Relaxed structures from a DFT study of an adatom of N on free-standing monolayer h-BN

They can include metastable forms and reference structures, such as a clean host or a free molecule. Learned potentials proposed many of the starting structures, and made any amorphous part.

A slab (B81N82, charge -1), relaxed in r2SCAN+rVV10:
163
Lattice="22.4948 0 0 -11.2474 19.4811 0 0 0 16" pbc="T T F"
N 9.998 18.759 7.201
B 9.998 -0.001 7.978
N -0.009 1.448 8.002
N 2.495 1.44 7.999
N 4.996 1.441 7.993
N 7.497 1.442 7.985
N 9.998 1.442 7.98
N 12.499 1.442 7.979
N 15 1.441 7.983
N 17.501 1.44 7.992
N 20.005 1.448 8
B 1.228 2.149 8.002
B 18.768 2.149 7.995
B -1.249 2.165 8.001
B 3.735 2.156 7.998
B 6.242 2.16 7.991
B 8.746 2.162 7.984
B 11.25 2.162 7.98
B 13.755 2.16 7.98
B 16.261 2.156 7.986
N -1.249 3.619 8
N 1.246 3.607 8.003
N 3.746 3.606 8.001
N 6.247 3.606 7.995
N 8.748 3.607 7.988
N 11.249 3.607 7.981
N 13.749 3.606 7.98
N 16.25 3.606 7.984
N 18.75 3.607 7.992
B -2.497 4.328 7.995
B -0.002 4.328 8.001
B 2.491 4.322 8.003
B 4.992 4.324 8
B 7.495 4.327 7.994
B 9.998 4.328 7.986
B 12.501 4.327 7.981
B 15.004 4.324 7.981
B 17.505 4.322 7.987
N -2.499 5.778 7.992
N 0.001 5.778 8
N 2.498 5.772 8.004
N 4.998 5.771 8.003
N 7.498 5.772 7.998
N 9.998 5.772 7.989
N 12.499 5.772 7.982
N 14.999 5.771 7.98
N 17.498 5.772 7.984
B -3.747 6.493 7.986
B -1.249 6.494 7.995
B 1.248 6.493 8.002
B 3.746 6.491 8.005
B 6.246 6.493 8.002
B 8.747 6.494 7.995
B 11.249 6.494 7.987
B 13.75 6.493 7.981
B 16.25 6.491 7.981
N -3.749 7.939 7.983
N -1.249 7.94 7.992
N 1.25 7.939 8
N 3.749 7.937 8.006
N 6.248 7.937 8.005
N 8.748 7.937 7.999
N 11.248 7.938 7.989
N 13.748 7.937 7.982
N 16.247 7.937 7.979
B -4.998 8.658 7.98
B -2.499 8.658 7.986
B 0 8.658 7.995
B 2.499 8.658 8.003
B 4.998 8.659 8.006
B 7.498 8.661 8.004
B 9.998 8.662 7.995
B 12.498 8.661 7.986
B 14.998 8.659 7.98
N -4.998 10.102 7.978
N -2.499 10.102 7.983
N 0 10.102 7.992
N 2.499 10.102 8.001
N 4.999 10.102 8.007
N 7.499 10.103 8.005
N 9.998 10.104 7.998
N 12.498 10.103 7.988
N 14.998 10.102 7.98
B -6.248 10.823 7.978
B -3.748 10.823 7.979
B -1.249 10.823 7.986
B 1.25 10.823 7.995
B 3.749 10.823 8.003
B 6.249 10.827 8.006
B 8.749 10.831 8.003
B 11.248 10.831 7.994
B 13.747 10.827 7.984
N -6.246 12.265 7.978
N -3.747 12.265 7.977
N -1.249 12.266 7.983
N 1.249 12.265 7.992
N 3.747 12.265 8.001
N 6.248 12.267 8.006
N 8.748 12.269 8.004
N 11.248 12.269 7.996
N 13.748 12.267 7.985
B -7.498 12.989 7.982
B -4.998 12.987 7.977
B -2.499 12.987 7.978
B 0 12.987 7.986
B 2.5 12.987 7.995
B 4.999 12.989 8.003
B 7.5 12.998 8.005
B 9.998 13.004 8
B 12.496 12.998 7.991
N -7.493 14.427 7.983
N -4.995 14.429 7.976
N -2.498 14.429 7.976
N -0.001 14.429 7.983
N 2.497 14.428 7.992
N 4.994 14.427 8
N 7.497 14.434 8.004
N 9.998 14.436 8.001
N 12.499 14.434 7.993
B -8.748 15.154 7.989
B -6.248 15.152 7.98
B -3.749 15.151 7.976
B -1.249 15.152 7.978
B 1.25 15.151 7.986
B 3.75 15.152 7.995
B 6.249 15.154 8.001
B 8.751 15.179 8.002
B 11.245 15.179 7.998
N -8.738 16.589 7.991
N -6.243 16.592 7.982
N -3.747 16.594 7.976
N -1.249 16.594 7.977
N 1.248 16.593 7.983
N 3.745 16.592 7.991
N 6.239 16.589 7.999
N 8.739 16.6 8.002
N 11.257 16.6 7.999
B -9.997 17.316 7.997
B -7.5 17.315 7.988
B -5 17.315 7.98
B -2.499 17.316 7.976
B 0.001 17.316 7.979
B 2.501 17.315 7.985
B 5.001 17.315 7.994
B 7.498 17.316 8
B 9.998 17.397 8.001
N -9.997 18.749 7.999
N 7.499 18.749 7.999
N -7.5 18.756 7.991
N -4.999 18.758 7.983
N -2.499 18.759 7.978
N 0.001 18.759 7.978
N 2.501 18.758 7.983
N 5.001 18.756 7.991
B 8.819 19.44 8
B 11.178 19.44 8
B -8.772 19.47 7.997
B -6.258 19.477 7.989
B -3.753 19.479 7.982
B 1.254 19.479 7.979
B 3.76 19.477 7.986
B 6.274 19.47 7.994
N 9.998 18.759 8.799

A slab (B81N82, charge -1), relaxed in HSE06:
163
Lattice="22.4557 0 0 -11.2278 19.4472 0 0 0 16" pbc="T T F"
N 9.982 18.727 7.211
B 9.98 -0.001 7.985
N -0.01 1.446 8.003
N 2.49 1.437 8.004
N 4.987 1.438 8.001
N 7.484 1.439 7.994
N 9.98 1.44 7.986
N 12.477 1.439 7.982
N 14.974 1.438 7.983
N 17.471 1.437 7.988
N 19.97 1.446 7.997
B 1.225 2.145 8.004
B 18.736 2.145 7.992
B -1.247 2.162 7.999
B 3.728 2.152 8.003
B 6.23 2.157 7.998
B 8.731 2.159 7.99
B 11.23 2.159 7.984
B 13.731 2.157 7.983
B 16.233 2.152 7.985
N -1.247 3.613 7.998
N 1.244 3.601 8.004
N 3.739 3.599 8.003
N 6.236 3.6 7.998
N 8.732 3.601 7.991
N 11.229 3.601 7.985
N 13.725 3.6 7.982
N 16.222 3.599 7.985
N 18.717 3.601 7.991
B -2.493 4.32 7.994
B -0.002 4.32 8
B 2.487 4.315 8.003
B 4.983 4.317 8.001
B 7.482 4.319 7.995
B 9.98 4.32 7.988
B 12.479 4.319 7.983
B 14.978 4.317 7.983
B 17.474 4.315 7.988
N -2.495 5.768 7.993
N 0 5.768 7.999
N 2.494 5.762 8.003
N 4.989 5.761 8.001
N 7.484 5.762 7.995
N 9.98 5.762 7.989
N 12.476 5.762 7.984
N 14.972 5.761 7.983
N 17.467 5.762 7.987
B -3.741 6.482 7.989
B -1.247 6.482 7.995
B 1.246 6.482 8
B 3.739 6.48 8.002
B 6.235 6.481 7.998
B 8.732 6.483 7.992
B 11.229 6.483 7.987
B 13.726 6.481 7.983
B 16.222 6.48 7.984
N -3.742 7.925 7.988
N -1.247 7.926 7.993
N 1.248 7.925 7.998
N 3.742 7.923 8.001
N 6.237 7.923 7.998
N 8.733 7.924 7.992
N 11.228 7.924 7.987
N 13.724 7.923 7.984
N 16.219 7.923 7.983
B -4.989 8.643 7.985
B -2.495 8.643 7.99
B 0 8.643 7.995
B 2.494 8.643 7.999
B 4.989 8.644 8
B 7.485 8.646 7.995
B 9.98 8.647 7.99
B 12.476 8.646 7.986
B 14.972 8.644 7.984
N -4.989 10.084 7.984
N -2.495 10.085 7.988
N 0 10.085 7.993
N 2.495 10.084 7.996
N 4.99 10.084 7.999
N 7.485 10.086 7.996
N 9.98 10.086 7.991
N 12.476 10.086 7.988
N 14.971 10.084 7.985
B -6.237 10.805 7.984
B -3.742 10.804 7.985
B -1.247 10.804 7.989
B 1.247 10.804 7.993
B 3.742 10.805 7.997
B 6.238 10.808 7.998
B 8.733 10.812 7.994
B 11.228 10.812 7.99
B 13.723 10.808 7.987
N -6.235 12.243 7.986
N -3.741 12.244 7.984
N -1.247 12.244 7.988
N 1.246 12.244 7.991
N 3.741 12.243 7.994
N 6.237 12.246 7.997
N 8.733 12.248 7.995
N 11.228 12.248 7.992
N 13.724 12.246 7.99
B -7.485 12.966 7.989
B -4.99 12.965 7.985
B -2.495 12.965 7.985
B 0 12.965 7.988
B 2.495 12.965 7.991
B 4.99 12.966 7.994
B 7.487 12.976 7.996
B 9.98 12.982 7.994
B 12.474 12.976 7.993
N -7.48 14.402 7.993
N -4.987 14.403 7.987
N -2.494 14.404 7.984
N -0.001 14.404 7.986
N 2.492 14.403 7.988
N 4.985 14.402 7.991
N 7.483 14.409 7.996
N 9.98 14.411 7.997
N 12.477 14.409 7.996
B -8.733 15.128 7.996
B -6.237 15.125 7.992
B -3.742 15.125 7.986
B -1.247 15.125 7.985
B 1.248 15.125 7.986
B 3.743 15.125 7.988
B 6.238 15.128 7.993
B 8.735 15.153 7.997
B 11.226 15.153 7.998
N -8.722 16.56 8
N -6.232 16.563 7.995
N -3.74 16.565 7.988
N -1.247 16.565 7.984
N 1.246 16.565 7.984
N 3.738 16.563 7.986
N 6.228 16.56 7.991
N 8.723 16.572 7.997
N 11.237 16.572 8.001
B -9.979 17.286 8.002
B -7.487 17.285 7.999
B -4.991 17.285 7.993
B -2.495 17.286 7.986
B 0.001 17.286 7.984
B 2.497 17.285 7.984
B 4.992 17.285 7.987
B 7.485 17.286 7.994
B 9.98 17.369 8
N -9.98 18.716 8.004
N -7.487 18.723 8.001
N -4.991 18.725 7.995
N -2.495 18.726 7.987
N 0 18.726 7.983
N 2.496 18.725 7.983
N 4.992 18.723 7.986
N 7.486 18.716 7.993
B -8.757 19.436 8.003
B -6.248 19.443 7.999
B -3.746 19.445 7.992
B 1.252 19.445 7.983
B 3.753 19.443 7.984
B 6.262 19.436 7.989
B 8.804 19.406 7.997
B 11.157 19.406 8.003
N 9.979 18.727 8.789

A slab (B81N82, charge -2, net moment 1 μB), relaxed in r2SCAN+rVV10:
163
Lattice="22.4948 0 0 -11.2474 19.4811 0 0 0 16" pbc="T T F"
N 9.997 18.766 7.2
B 7.495 -0.002 8.013
B 9.998 -0.001 8.02
N -0.009 1.448 8.014
N 2.495 1.44 8.008
N 4.997 1.441 8.008
N 7.498 1.442 8.014
N 9.998 1.442 8.023
N 12.499 1.442 8.031
N 15 1.441 8.035
N 17.501 1.44 8.032
N 20.005 1.448 8.022
B 1.229 2.149 8.014
B 18.768 2.149 8.032
B -1.249 2.165 8.023
B 3.736 2.156 8.009
B 6.242 2.161 8.011
B 8.747 2.163 8.018
B 11.25 2.163 8.028
B 13.754 2.161 8.036
B 16.261 2.156 8.038
N -1.249 3.619 8.031
N 1.247 3.608 8.019
N 3.747 3.606 8.01
N 6.247 3.606 8.01
N 8.748 3.607 8.017
N 11.248 3.607 8.028
N 13.749 3.606 8.039
N 16.25 3.606 8.045
N 18.75 3.607 8.041
B -2.497 4.328 8.038
B -0.001 4.328 8.026
B 2.492 4.323 8.014
B 4.993 4.325 8.008
B 7.496 4.327 8.01
B 9.998 4.328 8.02
B 12.501 4.327 8.033
B 15.003 4.325 8.043
B 17.504 4.323 8.045
N -2.499 5.778 8.041
N 0.001 5.778 8.028
N 2.498 5.772 8.013
N 4.998 5.771 8.004
N 7.498 5.772 8.004
N 9.998 5.772 8.014
N 12.498 5.772 8.029
N 14.998 5.771 8.041
N 17.498 5.772 8.046
B -3.747 6.493 8.043
B -1.249 6.494 8.034
B 1.249 6.493 8.019
B 3.747 6.491 8.005
B 6.247 6.493 8
B 8.748 6.494 8.005
B 11.249 6.494 8.017
B 13.75 6.493 8.032
B 16.25 6.491 8.042
N -3.749 7.939 8.039
N -1.249 7.94 8.031
N 1.25 7.939 8.015
N 3.749 7.937 7.999
N 6.249 7.937 7.992
N 8.748 7.937 7.995
N 11.248 7.937 8.008
N 13.748 7.937 8.024
N 16.247 7.937 8.036
B -4.998 8.658 8.035
B -2.499 8.659 8.033
B 0 8.659 8.02
B 2.499 8.658 8.004
B 4.998 8.659 7.991
B 7.498 8.66 7.988
B 9.998 8.662 7.996
B 12.498 8.66 8.011
B 14.998 8.659 8.026
N -4.998 10.101 8.027
N -2.499 10.102 8.026
N 0 10.102 8.015
N 2.499 10.101 7.999
N 4.999 10.101 7.985
N 7.499 10.103 7.98
N 9.998 10.103 7.986
N 12.498 10.103 8
N 14.998 10.101 8.016
B -6.248 10.823 8.018
B -3.748 10.823 8.024
B -1.249 10.823 8.019
B 1.25 10.823 8.005
B 3.749 10.823 7.989
B 6.249 10.826 7.979
B 8.749 10.83 7.979
B 11.248 10.83 7.988
B 13.747 10.826 8.004
N -6.246 12.264 8.009
N -3.747 12.265 8.017
N -1.249 12.266 8.014
N 1.249 12.265 8.002
N 3.747 12.264 7.987
N 6.248 12.267 7.975
N 8.748 12.269 7.973
N 11.248 12.269 7.981
N 13.748 12.267 7.995
B -7.497 12.988 7.999
B -4.998 12.987 8.011
B -2.499 12.987 8.014
B 0 12.987 8.008
B 2.499 12.987 7.995
B 4.999 12.988 7.981
B 7.5 12.997 7.974
B 9.998 13.003 7.976
B 12.496 12.997 7.985
N -7.493 14.427 7.994
N -4.995 14.428 8.006
N -2.498 14.429 8.012
N -0.001 14.429 8.008
N 2.497 14.428 7.997
N 4.994 14.427 7.985
N 7.497 14.433 7.976
N 9.998 14.436 7.976
N 12.5 14.433 7.982
B -8.747 15.153 7.987
B -6.247 15.151 7.999
B -3.748 15.151 8.009
B -1.249 15.151 8.011
B 1.25 15.151 8.005
B 3.749 15.151 7.994
B 6.249 15.154 7.984
B 8.751 15.178 7.978
B 11.246 15.178 7.979
N -8.737 16.589 7.988
N -6.243 16.592 7.999
N -3.746 16.593 8.009
N -1.249 16.594 8.013
N 1.248 16.593 8.011
N 3.744 16.592 8.003
N 6.239 16.589 7.992
N 8.739 16.6 7.984
N 11.257 16.6 7.981
B -9.997 17.316 7.987
B -7.499 17.315 7.995
B -4.999 17.315 8.005
B -2.499 17.316 8.013
B 0.001 17.316 8.015
B 2.501 17.315 8.012
B 5.001 17.315 8.003
B 7.498 17.316 7.993
B 9.998 17.397 7.988
N -9.997 18.749 7.995
N 7.499 18.749 8.005
N -7.499 18.756 8
N -4.999 18.758 8.007
N -2.499 18.759 8.016
N 0.001 18.759 8.021
N 2.5 18.758 8.021
N 5.001 18.756 8.016
B 8.818 19.44 8.009
B 11.178 19.44 8.003
B -8.771 19.47 8.001
B -6.257 19.477 8.005
B 1.254 19.479 8.025
B 3.759 19.477 8.024
B 6.273 19.47 8.018
N 10 18.753 8.8

A slab (B81N82, charge +1, net moment 2 μB), relaxed in HSE06:
163
Lattice="22.4557 0 0 -11.2278 19.4472 0 0 0 16" pbc="T T F"
B 5.004 0.006 7.047
B 7.493 0.004 7.012
B 9.984 0.003 7.001
B 12.474 0.004 7.011
B 14.963 0.006 7.045
N 4.996 1.444 7.035
N 7.49 1.443 7.003
N 9.984 1.443 6.992
N 12.477 1.443 7.001
N 14.971 1.444 7.031
B 6.248 2.166 7.011
B 8.738 2.165 6.992
B 11.229 2.165 6.991
B 13.72 2.166 7.008
B 16.209 2.17 7.05
N 3.749 3.605 7.034
N 6.243 3.604 7
N 8.737 3.604 6.984
N 11.231 3.604 6.983
N 13.725 3.604 6.998
N 16.219 3.605 7.031
B 2.507 4.33 7.047
B 5 4.327 7.01
B 7.492 4.325 6.988
B 9.984 4.325 6.98
B 12.476 4.325 6.986
B 14.967 4.327 7.007
B 17.46 4.33 7.044
N 2.5 5.764 7.03
N 4.995 5.765 7.002
N 7.489 5.764 6.983
N 9.984 5.764 6.976
N 12.478 5.764 6.981
N 14.972 5.764 6.999
N 17.467 5.764 7.027
B -3.742 6.487 7.035
B 1.254 6.487 7.037
B 3.75 6.487 7.011
B 6.244 6.485 6.99
B 8.737 6.484 6.979
B 11.23 6.484 6.978
B 13.723 6.485 6.988
B 16.217 6.487 7.009
N -3.74 7.923 7.023
N -1.244 7.923 7.033
N 1.251 7.923 7.024
N 3.747 7.925 7.006
N 6.242 7.924 6.99
N 8.736 7.924 6.981
N 11.231 7.924 6.98
N 13.726 7.924 6.988
N 16.22 7.925 7.004
B -4.988 8.645 7.013
B -2.492 8.646 7.026
B 0.004 8.646 7.026
B 2.5 8.645 7.014
B 4.995 8.644 6.999
B 7.489 8.642 6.988
B 9.984 8.641 6.984
B 12.478 8.642 6.987
B 14.972 8.644 6.997
N -4.987 10.085 7.012
N -2.492 10.085 7.02
N 0.004 10.085 7.02
N 2.499 10.085 7.013
N 4.994 10.085 7.005
N 7.489 10.084 6.998
N 9.984 10.084 6.995
N 12.478 10.084 6.997
N 14.973 10.085 7.003
B -6.235 10.804 7.012
B -3.74 10.806 7.017
B -1.244 10.806 7.02
B 1.251 10.806 7.018
B 3.746 10.804 7.013
B 6.241 10.801 7.008
B 8.736 10.798 7.005
B 11.231 10.798 7.005
B 13.726 10.801 7.007
N -6.236 12.247 7.022
N -3.74 12.247 7.02
N -1.244 12.246 7.019
N 1.252 12.247 7.02
N 3.747 12.247 7.023
N 6.241 12.245 7.026
N 8.736 12.243 7.028
N 11.231 12.243 7.028
N 13.726 12.245 7.025
B -7.481 12.963 7.034
B -4.986 12.966 7.025
B -2.492 12.967 7.02
B 0.003 12.967 7.02
B 2.498 12.966 7.025
B 4.993 12.963 7.034
B 7.487 12.956 7.042
B 9.984 12.952 7.047
B 12.48 12.956 7.042
N -4.989 14.408 7.033
N -2.492 14.408 7.02
N 0.004 14.408 7.02
N 2.5 14.408 7.033
B -3.738 15.128 7.026
B -1.244 15.128 7.018
B 1.25 15.128 7.026
B 3.744 15.126 7.05
N -3.74 16.569 7.024
N -1.244 16.569 7.015
N 1.252 16.569 7.024
B -4.983 17.289 7.037
B -2.491 17.289 7.015
B 0.002 17.289 7.015
B 2.495 17.289 7.036
N -4.986 18.73 7.03
N -2.491 18.73 7.008
N 0.003 18.73 7.007
N 2.497 18.73 7.028
B 2.522 0.011 7.123
B 17.445 0.011 7.12
N 2.502 1.445 7.099
N 17.465 1.445 7.095
B 1.271 2.179 7.123
B 3.758 2.17 7.053
B 18.696 2.179 7.121
N -1.244 3.599 7.128
N 1.254 3.605 7.083
N 18.713 3.605 7.081
B -2.496 4.33 7.09
B 0.008 4.33 7.091
N -2.492 5.761 7.058
N 0.004 5.761 7.059
B -1.244 6.487 7.051
N -7.484 14.408 7.056
N 4.996 14.408 7.056
N 7.489 14.404 7.078
N 9.984 14.403 7.093
N 12.479 14.404 7.078
B -8.726 15.12 7.088
B -6.232 15.126 7.05
B 6.238 15.12 7.088
B 8.732 15.102 7.118
B 11.235 15.102 7.118
N -8.733 16.57 7.126
N -6.236 16.57 7.058
N 3.748 16.57 7.057
N 6.244 16.57 7.125
B -7.474 17.289 7.09
B 4.985 17.289 7.089
N -7.479 18.731 7.083
N 4.99 18.731 7.08
N 0.008 1.446 7.208
N 19.959 1.446 7.207
B -1.244 2.179 7.193
N 8.735 16.562 7.204
N 11.232 16.562 7.205
B -9.963 17.28 7.191
B 7.474 17.28 7.19
N -9.971 18.731 7.208
N 7.483 18.731 7.206
B 0.081 0.047 7.297
B 19.886 0.047 7.296
B 9.984 17.198 7.295
N 9.983 18.728 7.625
N 9.983 18.728 9.024

A slab (B81N82, net moment 1 μB), relaxed in HSE06:
163
Lattice="22.4557 0 0 -11.2278 19.4472 0 0 0 16" pbc="T T F"
N 9.975 18.711 7.245
B 4.986 -0.002 8.035
B 19.983 0.003 7.983
B 22.437 0.002 7.958
N 2.486 1.437 7.984
N 4.985 1.44 8.023
N 17.473 1.439 8.041
N -0.011 1.45 7.968
N 19.97 1.453 7.995
B -1.25 2.179 7.984
B 1.241 2.164 7.975
B 3.739 2.16 7.996
B 6.235 2.16 8.039
B 18.719 2.164 8.027
N -1.248 3.614 7.996
N 1.245 3.603 7.975
N 3.739 3.599 7.984
N 6.235 3.6 8.022
N 18.716 3.604 8.043
B -2.496 4.33 8.025
B 0 4.33 7.986
B 2.493 4.323 7.974
B 4.989 4.321 7.994
B 7.484 4.321 8.037
N -2.495 5.768 8.038
N 0 5.768 7.991
N 2.494 5.763 7.967
N 4.989 5.761 7.978
N 7.485 5.761 8.018
B -1.248 6.488 8.018
B 1.248 6.486 7.977
B 3.742 6.483 7.966
B 6.237 6.481 7.989
B 8.733 6.482 8.033
N -1.247 7.927 8.028
N 1.248 7.925 7.98
N 3.742 7.923 7.959
N 6.238 7.921 7.973
N 8.733 7.921 8.014
B 0 8.646 8.008
B 2.496 8.645 7.969
B 4.991 8.643 7.96
B 7.486 8.642 7.984
B 9.98 8.643 8.028
N 0 10.086 8.02
N 2.495 10.085 7.974
N 4.99 10.083 7.955
N 7.485 10.082 7.969
N 9.981 10.082 8.008
B 1.248 10.806 8.002
B 3.743 10.804 7.964
B 6.238 10.803 7.957
B 8.733 10.804 7.98
B 11.228 10.804 8.022
N 1.248 12.246 8.017
N 3.742 12.244 7.972
N 6.238 12.243 7.953
N 8.733 12.243 7.966
N 11.229 12.243 8.003
N 13.724 12.243 8.05
B 2.496 12.965 8.001
B 4.991 12.964 7.964
B 7.486 12.965 7.956
B 9.981 12.967 7.978
B 12.475 12.964 8.017
N -7.484 14.403 8.048
N 2.495 14.406 8.018
N 4.989 14.404 7.974
N 7.484 14.403 7.957
N 9.981 14.402 7.97
N 12.478 14.403 8
B 3.744 15.125 8.003
B 6.239 15.121 7.969
B 8.734 15.13 7.965
B 11.228 15.128 7.98
B 13.723 15.12 8.016
N -8.73 16.563 8.001
N 3.744 16.566 8.022
N 6.236 16.564 7.982
N 8.725 16.56 7.974
N 11.239 16.559 7.975
B -7.486 17.284 8.023
B 4.992 17.285 8.011
B 7.488 17.272 7.981
B 9.982 17.315 7.985
B 12.474 17.268 7.981
N -9.992 18.722 7.97
N -7.491 18.726 8.014
N 4.996 18.727 8.032
N 7.496 18.724 7.993
B -8.741 19.443 7.989
B 6.247 19.443 8.022
B 7.483 0 8.081
B 9.98 0 8.104
B 12.478 0 8.096
B 14.976 -0.001 8.063
N 7.483 1.44 8.07
N 9.98 1.44 8.102
N 12.478 1.44 8.104
N 14.975 1.44 8.08
B 8.732 2.16 8.082
B 11.229 2.16 8.104
B 13.726 2.16 8.098
B 16.222 2.16 8.069
N 8.732 3.6 8.069
N 11.228 3.601 8.101
N 13.725 3.6 8.106
N 16.221 3.6 8.084
B 9.98 4.321 8.08
B 12.476 4.321 8.104
B 14.972 4.321 8.1
B 17.467 4.323 8.071
N 9.98 5.761 8.066
N 12.476 5.761 8.099
N 14.972 5.761 8.106
N 17.467 5.763 8.084
B -3.743 6.486 8.068
B 11.228 6.482 8.077
B 13.723 6.482 8.103
B 16.218 6.483 8.1
N -3.743 7.925 8.079
N 11.228 7.921 8.062
N 13.723 7.922 8.097
N 16.218 7.923 8.105
B -4.99 8.645 8.097
B -2.495 8.646 8.06
B 12.475 8.643 8.073
B 14.97 8.643 8.101
N -4.99 10.084 8.101
N -2.495 10.086 8.072
N 12.476 10.082 8.056
N 14.971 10.083 8.093
B -6.238 10.804 8.097
B -3.743 10.805 8.092
B -1.247 10.806 8.054
B 13.723 10.803 8.068
N -6.237 12.244 8.089
N -3.742 12.245 8.098
N -1.247 12.246 8.069
B -7.485 12.963 8.063
B -4.99 12.965 8.094
B -2.495 12.966 8.09
B 0.001 12.966 8.052
N -4.99 14.406 8.09
N -2.495 14.406 8.099
N 0.001 14.406 8.069
B -6.238 15.124 8.065
B -3.743 15.126 8.097
B -1.247 15.126 8.092
B 1.249 15.126 8.053
N -6.238 16.566 8.055
N -3.743 16.567 8.096
N -1.247 16.567 8.102
N 1.249 16.567 8.071
B -4.991 17.286 8.074
B -2.495 17.287 8.102
B 0.001 17.287 8.094
B 2.497 17.286 8.056
N -4.994 18.727 8.065
N -2.496 18.728 8.101
N 0.001 18.728 8.103
N 2.499 18.727 8.075
N 9.977 18.695 8.755

A slab (B81N82, net moment 1 μB), relaxed in HSE06:
163
Lattice="22.4557 0 0 -11.2278 19.4472 0 0 0 16" pbc="T T F"
B 9.979 0 6.984
B 12.474 0.001 6.97
B 14.967 0.002 7.026
N 7.485 1.44 7.029
N 9.98 1.441 6.968
N 12.476 1.441 6.971
N 14.971 1.442 7.045
B 8.731 2.16 6.986
B 11.227 2.161 6.964
B 13.722 2.163 7.009
N 6.237 3.601 7.04
N 8.732 3.601 6.97
N 11.228 3.602 6.963
N 13.724 3.602 7.02
B 7.484 4.321 6.991
B 9.98 4.321 6.961
B 12.476 4.322 6.992
N 4.99 5.762 7.035
N 7.485 5.762 6.973
N 9.981 5.762 6.961
N 12.476 5.763 7.003
B 6.237 6.481 6.992
B 8.732 6.482 6.963
B 11.228 6.483 6.986
B 13.724 6.483 7.05
N 3.743 7.923 7.03
N 6.238 7.923 6.976
N 8.734 7.923 6.967
N 11.229 7.923 7.004
B 4.99 8.642 6.992
B 7.485 8.642 6.97
B 9.981 8.643 6.995
B 12.476 8.643 7.05
N 2.496 10.084 7.027
N 4.991 10.084 6.979
N 7.486 10.084 6.978
N 9.982 10.084 7.023
B 1.248 10.804 7.047
B 3.743 10.803 6.993
B 6.238 10.802 6.977
B 8.734 10.803 7.013
N 1.249 12.245 7.022
N 3.744 12.245 6.979
N 6.239 12.244 6.986
N 8.734 12.244 7.049
B 0.001 12.965 7.042
B 2.496 12.965 6.991
B 4.991 12.964 6.981
B 7.486 12.96 7.03
N 0.001 14.406 7.019
N 2.497 14.406 6.978
N 4.992 14.406 6.99
B -1.247 15.126 7.041
B 1.248 15.126 6.987
B 3.743 15.126 6.981
B 6.238 15.123 7.042
N -1.247 16.566 7.018
N 1.249 16.567 6.973
N 3.745 16.567 6.987
B -2.495 17.287 7.044
B 0 17.287 6.984
B 2.495 17.287 6.976
B 4.988 17.288 7.04
N -2.495 18.727 7.021
N 0 18.727 6.97
N 2.495 18.728 6.98
B 7.485 0 7.054
B 6.236 2.16 7.071
B 16.216 2.164 7.124
N 16.218 3.602 7.134
B 4.989 4.32 7.074
B 14.97 4.323 7.078
N 2.496 5.764 7.125
N 14.971 5.763 7.085
B 1.248 6.483 7.147
B 3.743 6.482 7.062
B 16.219 6.483 7.132
N 1.248 7.924 7.107
N 13.724 7.923 7.068
N 16.219 7.923 7.135
B 0.001 8.644 7.125
B 2.495 8.643 7.054
B 14.971 8.644 7.112
N -2.494 10.085 7.145
N 0.001 10.085 7.094
N 12.476 10.084 7.085
N 14.971 10.084 7.134
B -1.246 10.805 7.11
B 11.229 10.803 7.079
B 13.724 10.804 7.131
N -3.741 12.245 7.142
N -1.246 12.245 7.086
N 11.229 12.244 7.134
B -2.494 12.965 7.107
B 9.982 12.961 7.125
N -2.494 14.406 7.087
N 7.485 14.402 7.066
B -3.742 15.126 7.116
N -3.741 16.566 7.097
N 6.239 16.567 7.081
B -4.989 17.287 7.138
N -4.988 18.727 7.117
N 4.987 18.728 7.063
B 4.993 0 7.174
B 17.452 0.005 7.163
N 4.992 1.441 7.152
N 17.464 1.442 7.2
B 3.742 2.16 7.217
N 3.744 3.603 7.155
B 2.497 4.324 7.18
B 17.465 4.322 7.193
N -2.495 5.763 7.231
N 0.001 5.765 7.208
N 17.466 5.762 7.177
B -3.742 6.483 7.198
B -1.246 6.484 7.205
N -3.742 7.923 7.178
N -1.247 7.924 7.168
B -4.989 8.644 7.159
B -2.494 8.644 7.166
N -4.989 10.084 7.158
B -6.237 10.805 7.157
B -3.741 10.805 7.151
N -6.237 12.245 7.174
N 13.723 12.245 7.174
B -7.484 12.965 7.193
B -4.989 12.965 7.161
B 12.476 12.964 7.191
N -7.485 14.405 7.225
N -4.989 14.405 7.161
N 9.981 14.403 7.2
B -6.236 15.126 7.198
B 8.73 15.111 7.164
N -6.235 16.565 7.2
N 8.727 16.555 7.246
B 7.478 17.282 7.196
N 7.473 18.727 7.246
N 2.503 1.445 7.346
B 18.709 2.165 7.303
N -1.248 3.604 7.328
N 1.251 3.609 7.263
N 18.712 3.602 7.267
B -2.493 4.323 7.279
B 0.003 4.324 7.27
N 12.475 14.404 7.265
B -8.731 15.127 7.275
B 11.229 15.12 7.302
N -8.73 16.565 7.323
B -7.482 17.287 7.264
N -7.477 18.726 7.259
B 2.504 -0.002 7.375
N 19.954 1.439 7.441
B -1.231 2.166 7.447
B 1.251 2.17 7.377
N 11.224 16.561 7.439
B 9.966 17.229 7.449
B -9.967 17.298 7.444
B 19.903 0.016 7.45
N 0.011 1.472 7.524
N -9.948 18.72 7.522
N 9.921 18.692 7.681
B 0.061 0.035 7.857
N 10.486 19.018 9.039
